Relaxed structures from a DFT study of Sc(CH3NC(CH3)NCH2) adsorbed on Al/Sc-terminated Al3Sc(111)

They can include metastable forms and reference structures, such as a clean host or a free molecule. Learned potentials proposed many of the starting structures, and made any amorphous part.

A slab (Al48C4H8N2Sc17), relaxed in rev-vdW-DF2 with the first 32 atoms held:
79
Lattice="11.5808 0 0 -5.7904 10.0292 0 0 0 25" pbc="T T F"
Sc 0 0 6
Al 2.895 0 6
Sc 5.79 0 6
Al 8.686 0 6
Al -1.448 2.507 6
Al 1.448 2.507 6
Al 4.343 2.507 6
Al 7.238 2.507 6
Sc -2.895 5.015 6
Al 0 5.015 6
Sc 2.895 5.015 6
Al 5.79 5.015 6
Al -4.343 7.522 6
Al -1.448 7.522 6
Al 1.448 7.522 6
Al 4.343 7.522 6
Al 1.448 0.836 8.364
Al 4.343 0.836 8.364
Al 7.238 0.836 8.364
Al 10.133 0.836 8.364
Sc 0 3.343 8.364
Al 2.895 3.343 8.364
Sc 5.79 3.343 8.364
Al 8.686 3.343 8.364
Al -1.448 5.85 8.364
Al 1.448 5.85 8.364
Al 4.343 5.85 8.364
Al 7.238 5.85 8.364
Sc -2.895 8.358 8.364
Al 0 8.358 8.364
Sc 2.895 8.358 8.364
Al 5.79 8.358 8.364
Sc 8.677 1.649 10.737
Al 0.001 1.664 10.726
Sc 2.912 1.662 10.683
Al -1.444 4.198 10.737
Al 1.414 4.172 10.748
Sc 5.794 6.665 10.688
Al 1.442 9.172 10.734
Al 5.793 1.696 10.763
Al 4.367 4.161 10.762
Al 7.199 4.161 10.78
Al -2.907 6.727 10.784
Sc 0 6.696 10.762
Al 2.901 6.7 10.766
Al -4.358 9.181 10.806
Al -1.496 9.17 10.769
Al 4.314 9.166 10.842
Al 1.547 2.478 13.014
Al -1.48 2.647 12.972
Sc -0.011 10.027 13.041
Sc 2.871 4.993 13.074
Sc -2.912 5.051 13.095
Al 4.367 2.511 13.226
Al 7.195 2.512 13.243
Al 4.364 7.427 13.176
Al 1.501 7.568 13.238
Al -2.898 10.002 13.218
Sc 11.469 0.105 13.275
Al 5.772 4.981 13.252
Al -0.01 5.087 13.322
Al -1.498 7.552 13.266
Al 7.198 7.576 13.265
Al 2.851 10.024 13.278
C 9.729 0.112 15.171
Sc 0.124 2.804 15.287
N 11.015 0.742 15.407
H 8.926 0.773 15.556
H 3.835 9.158 15.656
C 0.321 0.437 16.402
H 5.481 8.414 16.645
N 1.12 1.457 16.692
H -4.366 8.713 16.904
H 3.028 0.61 17.037
C 6.205 9.124 17.061
C 2.292 1.273 17.527
H 2.778 2.243 17.688
H 6.05 9.215 18.148
H 2.044 0.844 18.513

A slab (Al48C4H8N2Sc17), relaxed in rev-vdW-DF2 with the first 32 atoms held:
79
Lattice="11.5808 0 0 -5.7904 10.0292 0 0 0 25" pbc="T T F"
Sc 0 0 6
Al 2.895 0 6
Sc 5.79 0 6
Al 8.686 0 6
Al -1.448 2.507 6
Al 1.448 2.507 6
Al 4.343 2.507 6
Al 7.238 2.507 6
Sc -2.895 5.015 6
Al 0 5.015 6
Sc 2.895 5.015 6
Al 5.79 5.015 6
Al -4.343 7.522 6
Al -1.448 7.522 6
Al 1.448 7.522 6
Al 4.343 7.522 6
Al 1.448 0.836 8.364
Al 4.343 0.836 8.364
Al 7.238 0.836 8.364
Al 10.133 0.836 8.364
Sc 0 3.343 8.364
Al 2.895 3.343 8.364
Sc 5.79 3.343 8.364
Al 8.686 3.343 8.364
Al -1.448 5.85 8.364
Al 1.448 5.85 8.364
Al 4.343 5.85 8.364
Al 7.238 5.85 8.364
Sc -2.895 8.358 8.364
Al 0 8.358 8.364
Sc 2.895 8.358 8.364
Al 5.79 8.358 8.364
Sc 2.888 1.674 10.704
Sc 8.7 1.694 10.705
Al 7.214 4.189 10.745
Sc 0.003 6.706 10.744
Al 2.91 6.706 10.735
Sc 5.788 6.684 10.709
Al 4.367 9.186 10.732
Al 0.014 1.713 10.787
Al 5.78 1.658 10.77
Al 4.38 4.149 10.767
Al -1.413 4.179 10.788
Al 1.421 4.18 10.765
Al -2.906 6.705 10.763
Al -4.308 9.176 10.79
Al -1.463 9.204 10.797
Al 1.468 9.18 10.782
Al 7.096 2.617 13.023
Sc 2.894 5.012 13.036
Al 3.021 9.923 12.957
Sc 0.02 0.006 13.104
Sc 8.664 4.987 13.091
Al -1.581 7.507 13.125
Al 4.31 2.519 13.237
Al 5.756 5.023 13.249
Al 4.335 7.487 13.237
Al -1.373 2.542 13.298
Al 1.463 2.515 13.256
Al 0.005 5.028 13.266
Al 1.482 7.5 13.288
Al 7.225 7.524 13.274
Al -2.867 10.013 13.26
Sc 0.126 9.995 13.258
Sc 8.195 1.43 15.213
C 0.835 8.481 15.169
N 0.879 9.911 15.396
H -0.047 7.988 15.609
H 1.737 8.011 15.607
C 5.995 0.57 16.368
H -1.434 9.2 16.543
N 6.577 1.724 16.66
H 3.949 0.864 16.908
C 4.726 0.091 17.008
H 5.006 3.112 16.952
C 5.899 2.719 17.47
H 6.577 3.564 17.646
H -0.905 9.947 18.085
H 5.584 2.32 18.45

A slab (Al48C4H8N2Sc17), relaxed in rev-vdW-DF2 with the first 32 atoms held:
79
Lattice="11.5808 0 0 -5.7904 10.0292 0 0 0 25" pbc="T T F"
Sc 0 0 6
Al 2.895 0 6
Sc 5.79 0 6
Al 8.686 0 6
Al -1.448 2.507 6
Al 1.448 2.507 6
Al 4.343 2.507 6
Al 7.238 2.507 6
Sc -2.895 5.015 6
Al 0 5.015 6
Sc 2.895 5.015 6
Al 5.79 5.015 6
Al -4.343 7.522 6
Al -1.448 7.522 6
Al 1.448 7.522 6
Al 4.343 7.522 6
Al 1.448 0.836 8.364
Al 4.343 0.836 8.364
Al 7.238 0.836 8.364
Al 10.133 0.836 8.364
Sc 0 3.343 8.364
Al 2.895 3.343 8.364
Sc 5.79 3.343 8.364
Al 8.686 3.343 8.364
Al -1.448 5.85 8.364
Al 1.448 5.85 8.364
Al 4.343 5.85 8.364
Al 7.238 5.85 8.364
Sc -2.895 8.358 8.364
Al 0 8.358 8.364
Sc 2.895 8.358 8.364
Al 5.79 8.358 8.364
Sc 8.677 1.649 10.737
Al 0.001 1.664 10.726
Sc 2.912 1.662 10.683
Al -1.444 4.197 10.737
Al 1.414 4.171 10.748
Sc 5.794 6.665 10.688
Al 1.442 9.172 10.734
Al 5.793 1.696 10.763
Al 4.367 4.161 10.762
Al 7.199 4.161 10.78
Al -2.907 6.727 10.783
Sc 0 6.696 10.762
Al 2.901 6.7 10.766
Al -4.358 9.18 10.806
Al -1.496 9.17 10.769
Al 4.314 9.166 10.842
Al 1.547 2.477 13.015
Al -1.479 2.646 12.972
Sc -0.011 10.026 13.041
Sc 2.872 4.992 13.074
Sc -2.911 5.05 13.094
Al 4.367 2.511 13.226
Al 7.195 2.511 13.243
Al 4.364 7.427 13.176
Al 1.501 7.567 13.238
Al -2.898 10.002 13.218
Sc 11.469 0.104 13.275
Al 5.772 4.981 13.252
Al -0.01 5.087 13.323
Al -1.498 7.551 13.266
Al 7.198 7.576 13.265
Al 2.851 10.023 13.278
C 9.728 0.111 15.171
Sc 0.124 2.801 15.288
N 11.013 0.741 15.407
H 8.924 0.771 15.556
H 3.833 9.156 15.655
C 0.317 0.434 16.404
H 5.478 8.411 16.642
N 1.116 1.454 16.695
H -4.369 8.709 16.902
H 3.025 0.606 17.039
C 6.202 9.12 17.059
C 2.288 1.267 17.531
H 2.774 2.237 17.695
H 6.046 9.208 18.146
H 2.039 0.835 18.515

A slab (Al48C4H8N2Sc17), relaxed in rev-vdW-DF2 with the first 32 atoms held:
79
Lattice="11.5808 0 0 -5.7904 10.0292 0 0 0 25" pbc="T T F"
Sc 0 0 6
Al 2.895 0 6
Sc 5.79 0 6
Al 8.686 0 6
Al -1.448 2.507 6
Al 1.448 2.507 6
Al 4.343 2.507 6
Al 7.238 2.507 6
Sc -2.895 5.015 6
Al 0 5.015 6
Sc 2.895 5.015 6
Al 5.79 5.015 6
Al -4.343 7.522 6
Al -1.448 7.522 6
Al 1.448 7.522 6
Al 4.343 7.522 6
Al 1.448 0.836 8.364
Al 4.343 0.836 8.364
Al 7.238 0.836 8.364
Al 10.133 0.836 8.364
Sc 0 3.343 8.364
Al 2.895 3.343 8.364
Sc 5.79 3.343 8.364
Al 8.686 3.343 8.364
Al -1.448 5.85 8.364
Al 1.448 5.85 8.364
Al 4.343 5.85 8.364
Al 7.238 5.85 8.364
Sc -2.895 8.358 8.364
Al 0 8.358 8.364
Sc 2.895 8.358 8.364
Al 5.79 8.358 8.364
Sc 2.884 1.648 10.704
Al -0.02 1.687 10.745
Al 5.809 1.654 10.732
Sc 8.686 1.675 10.709
Al 7.228 4.156 10.735
Sc -0.005 6.691 10.704
Sc 5.775 6.674 10.744
Al -1.403 4.162 10.767
Al 1.455 4.194 10.769
Al 4.365 4.168 10.782
Al -2.909 6.708 10.765
Al 2.879 6.694 10.797
Al -4.325 9.164 10.788
Al -1.476 9.161 10.787
Al 1.48 9.172 10.79
Al 4.322 9.193 10.763
Al 4.497 2.451 12.957
Al 1.283 2.576 13.023
Sc -2.893 5.017 13.035
Sc 0.014 0.032 13.091
Al 4.289 7.645 13.125
Sc 0.005 10.009 13.104
Al 7.265 2.532 13.237
Al 10.11 2.533 13.249
Al -0.026 5.037 13.237
Al 8.678 0.01 13.273
Sc 2.989 4.923 13.257
Al 5.828 4.995 13.286
Al -1.446 7.505 13.256
Al 1.477 7.505 13.26
Al 7.229 7.511 13.266
Al -2.888 9.948 13.298
Sc 2.858 2.219 15.214
C 4.659 5.064 15.167
N 3.441 4.313 15.395
H 5.516 4.514 15.604
H 4.649 6.074 15.608
C 2.506 4.557 16.365
H 2.92 6.67 16.557
N 1.795 3.477 16.657
H -0.187 4.162 16.947
H 1.234 6.197 16.868
C 2.285 5.896 17.001
C 0.592 3.572 17.463
H 0.189 2.565 17.63
H 2.479 5.841 18.085
H 0.781 4.035 18.447

A slab (Al48C4H8N2Sc17), relaxed in rev-vdW-DF2 with the first 32 atoms held:
79
Lattice="11.5808 0 0 -5.7904 10.0292 0 0 0 25" pbc="T T F"
Sc 0 0 6
Al 2.895 0 6
Sc 5.79 0 6
Al 8.686 0 6
Al -1.448 2.507 6
Al 1.448 2.507 6
Al 4.343 2.507 6
Al 7.238 2.507 6
Sc -2.895 5.015 6
Al 0 5.015 6
Sc 2.895 5.015 6
Al 5.79 5.015 6
Al -4.343 7.522 6
Al -1.448 7.522 6
Al 1.448 7.522 6
Al 4.343 7.522 6
Al 1.448 0.836 8.364
Al 4.343 0.836 8.364
Al 7.238 0.836 8.364
Al 10.133 0.836 8.364
Sc 0 3.343 8.364
Al 2.895 3.343 8.364
Sc 5.79 3.343 8.364
Al 8.686 3.343 8.364
Al -1.448 5.85 8.364
Al 1.448 5.85 8.364
Al 4.343 5.85 8.364
Al 7.238 5.85 8.364
Sc -2.895 8.358 8.364
Al 0 8.358 8.364
Sc 2.895 8.358 8.364
Al 5.79 8.358 8.364
Sc 2.897 1.653 10.698
Sc 8.688 1.692 10.74
Al -1.446 4.16 10.742
Sc -0.006 6.66 10.731
Al 2.908 6.679 10.716
Sc 5.789 6.684 10.733
Al 1.45 9.215 10.709
Al 0.005 1.682 10.764
Al 5.781 1.707 10.778
Al 1.411 4.146 10.804
Al 4.341 4.161 10.788
Al 7.193 4.167 10.77
Al -2.899 6.708 10.764
Al -4.319 9.17 10.772
Al -1.484 9.174 10.776
Al 4.303 9.177 10.773
Al 1.458 7.615 12.912
Sc 8.679 5.018 13.048
Sc 5.811 0.007 13.081
Sc 2.829 5.046 13.139
Sc 5.773 10.006 13.079
Al 8.694 0.109 13.211
Al 1.452 2.428 13.162
Al -1.388 2.569 13.242
Al -4.32 7.535 13.249
Al -1.485 7.519 13.209
Al 4.381 7.49 13.219
Al 4.33 2.527 13.254
Al 7.198 2.542 13.259
Al -0.019 5.032 13.343
Al 5.772 4.983 13.26
Al -2.898 9.998 13.266
H 2.209 4.617 15.219
C 1.241 5.187 15.17
Sc 2.504 8.264 15.358
H 0.566 4.532 15.753
N 1.451 6.465 15.786
H -1.581 7.231 16.364
C 0.554 7.156 16.503
H -0.941 5.596 16.645
N 0.97 8.41 16.809
C -0.803 6.655 16.893
H -0.882 9.459 16.961
H 6.351 0.288 17.545
C 0.08 9.332 17.49
H -0.962 6.799 17.972
H -0.139 9.007 18.523
